Relaxed structures: P6/mmm ZrB2(0001) on Pm-3m TaIr3(111)

3 cells of ZrB2(0001) on 1 of TaIr3(111), with [01-10] along [10-1]; the film is strained by +0.3% and +0.3% in the plane and +0.0% along its normal. The learned potential PET-MAD placed the film on the substrate, for up to three pairs of terminations. DFT then relaxed up to 6 Å on each side of the interface, with the rest of the substrate held and the rest of the film rigid, and the same atoms of each slab alone.

The interface (24 B, 18 Ir, 6 Ta and 12 Zr atoms), relaxed in r2SCAN+rVV10:
60
Lattice="5.4956 0 0 -2.7478 4.7594 0 0 0 40.32" pbc="T T F"
Ir 0.002 1.607 7.412
Ta 2.748 1.584 7.45
Ir -1.356 3.953 7.414
Ir 1.356 3.952 7.413
Ta -0.002 3.174 9.54
Ir 1.374 0.795 9.613
Ir 4.121 0.792 9.611
Ir 2.748 3.173 9.612
Ta 0 0 11.859
Ir 2.748 0 11.859
Ir -1.374 2.38 11.859
Ir 1.374 2.38 11.859
Ir 0.004 1.581 14.092
Ta 2.75 1.585 14.114
Ir -1.378 3.969 14.09
Ir 1.38 3.966 14.092
Ir 1.37 0.788 16.34
Ir 4.129 0.789 16.34
Ir 2.75 3.179 16.34
Ta 0.003 3.171 16.37
Ir 2.754 0.001 18.522
Ir 1.387 2.373 18.523
Ir 4.124 2.374 18.522
Ta -2.737 4.754 18.848
B -0.91 1.597 20.57
B 0.926 1.598 20.57
B -1.81 3.16 20.57
B 1.827 3.158 20.57
B -0.893 4.748 20.57
B 0.91 4.749 20.57
Zr 2.758 1.581 22.346
Zr -2.74 4.755 22.266
Zr 0.008 3.169 22.358
B -0.905 1.577 24.081
B 0.923 1.578 24.08
B -1.826 3.171 24.08
B 1.843 3.171 24.08
B -0.911 4.755 24.08
B 0.929 4.755 24.081
Zr 2.757 1.582 25.841
Zr 0.009 3.168 25.841
Zr -2.739 4.755 25.841
B -0.907 1.582 27.615
B 0.925 1.582 27.615
B -1.823 3.168 27.615
B 1.841 3.168 27.615
B -0.907 4.755 27.615
B 0.925 4.755 27.615
Zr 2.755 1.58 29.367
Zr 0.007 3.167 29.367
Zr -2.741 4.753 29.367
B -0.909 1.578 31.176
B 0.922 1.579 31.175
B -1.825 3.165 31.175
B 1.839 3.165 31.176
B -0.909 4.751 31.176
B 0.922 4.752 31.175
Zr 2.755 1.581 32.876
Zr 0.007 3.167 32.876
Zr -2.741 4.754 32.876

The strained slab of P6/mmm ZrB2(0001) alone (24 B and 12 Zr atoms), relaxed in r2SCAN+rVV10:
36
Lattice="5.4956 0 0 -2.7478 4.7594 0 0 0 25.6" pbc="T T F"
B 3.675 0.019 6.652
B 0.927 1.606 6.652
B 4.574 1.576 6.651
B -1.821 3.192 6.652
B 1.826 3.162 6.651
B -0.922 4.749 6.652
Zr 0.003 0.004 8.292
Zr 2.751 1.591 8.292
Zr 0.003 3.177 8.292
B 1.835 0.004 10.097
B 3.667 0.004 10.097
B -0.913 1.591 10.097
B 0.919 1.591 10.097
B -1.829 3.177 10.097
B 1.835 3.177 10.097
Zr 0.003 0.004 11.871
Zr 2.751 1.591 11.871
Zr 0.003 3.177 11.871
B 1.835 0.004 13.645
B 3.667 0.004 13.645
B -0.913 1.591 13.645
B 0.919 1.591 13.645
B -1.829 3.177 13.645
B 1.835 3.177 13.645
Zr 0.001 0.003 15.397
Zr 2.749 1.589 15.397
Zr 0.001 3.176 15.397
B 1.833 0.001 17.206
B 3.664 0.002 17.205
B -0.915 1.588 17.206
B 0.917 1.588 17.205
B -1.831 3.175 17.205
B 1.833 3.174 17.206
Zr 0.001 0.004 18.906
Zr 2.749 1.59 18.906
Zr 0.001 3.177 18.906

The interface (24 B, 18 Ir, 6 Ta and 12 Zr atoms), relaxed in r2SCAN+rVV10:
60
Lattice="5.4956 0 0 -2.7478 4.7594 0 0 0 40.32" pbc="T T F"
Ir 0.002 1.607 7.23
Ir -1.356 3.953 7.232
Ir 1.356 3.952 7.231
Ta 2.748 1.584 7.268
Ir 1.374 0.795 9.431
Ir 4.121 0.792 9.43
Ta -0.002 3.174 9.358
Ir 2.748 3.173 9.43
Ta 0 0 11.677
Ir 2.748 0 11.677
Ir -1.374 2.38 11.677
Ir 1.374 2.38 11.677
Ir 0.008 1.594 13.924
Ta 2.756 1.583 13.865
Ir -1.363 3.962 13.925
Ir 1.375 3.962 13.924
Ir 1.39 0.806 16.141
Ir 4.132 0.808 16.129
Ir 2.752 3.158 16.154
Ta 0 3.206 16.265
Ta -2.707 4.689 18.227
Ir 2.777 0.122 18.456
Ir -1.367 2.39 18.489
Ir 1.317 2.385 18.472
Zr -0.244 0.744 20.937
Zr 2.544 2.252 20.865
Zr -0.217 3.807 20.859
B 1.617 0.672 22.606
B 3.441 0.669 22.613
B -1.136 2.264 22.625
B 0.706 2.264 22.62
B 1.615 3.848 22.607
B -2.05 3.85 22.605
Zr -0.216 0.672 24.382
Zr 2.531 2.26 24.392
Zr -0.216 3.848 24.392
B 1.616 0.675 26.155
B 3.448 0.675 26.155
B -1.132 2.261 26.155
B 0.7 2.261 26.155
B -2.048 3.848 26.155
B 1.616 3.848 26.155
Zr -0.216 0.675 27.929
Zr 2.532 2.261 27.929
Zr -0.216 3.848 27.929
B 1.615 0.674 29.69
B 3.447 0.674 29.69
B -1.133 2.26 29.69
B 0.7 2.26 29.69
B -2.048 3.847 29.69
B 1.615 3.847 29.69
Zr -0.217 0.672 31.477
Zr 2.531 2.259 31.477
Zr -0.217 3.845 31.477
B 1.615 0.673 33.106
B 3.447 0.67 33.108
B -1.132 2.26 33.106
B 0.699 2.257 33.108
B -2.049 3.843 33.108
B 1.615 3.846 33.106

The strained slab of P6/mmm ZrB2(0001) alone (24 B and 12 Zr atoms), relaxed in r2SCAN+rVV10:
36
Lattice="5.4956 0 0 -2.7478 4.7594 0 0 0 25.6" pbc="T T F"
Zr -0.183 0.697 6.717
Zr 2.565 2.283 6.717
Zr -0.183 3.87 6.717
B 1.649 0.696 8.411
B 3.482 0.698 8.411
B -1.099 2.282 8.411
B 0.734 2.284 8.411
B -2.014 3.871 8.411
B 1.649 3.869 8.411
Zr -0.183 0.697 10.185
Zr 2.565 2.283 10.185
Zr -0.183 3.87 10.185
B 1.649 0.697 11.954
B 3.481 0.697 11.954
B -1.099 2.283 11.954
B 0.733 2.283 11.954
B -2.015 3.87 11.954
B 1.649 3.87 11.954
Zr -0.183 0.697 13.728
Zr 2.565 2.283 13.728
Zr -0.183 3.87 13.728
B 1.648 0.696 15.488
B 3.481 0.696 15.488
B -1.099 2.282 15.488
B 0.733 2.282 15.488
B -2.015 3.869 15.488
B 1.648 3.869 15.488
Zr -0.184 0.694 17.276
Zr 2.564 2.281 17.276
Zr -0.184 3.867 17.276
B 1.649 0.695 18.905
B 3.48 0.693 18.907
B -1.099 2.282 18.905
B 0.733 2.279 18.907
B -2.015 3.865 18.907
B 1.649 3.868 18.905
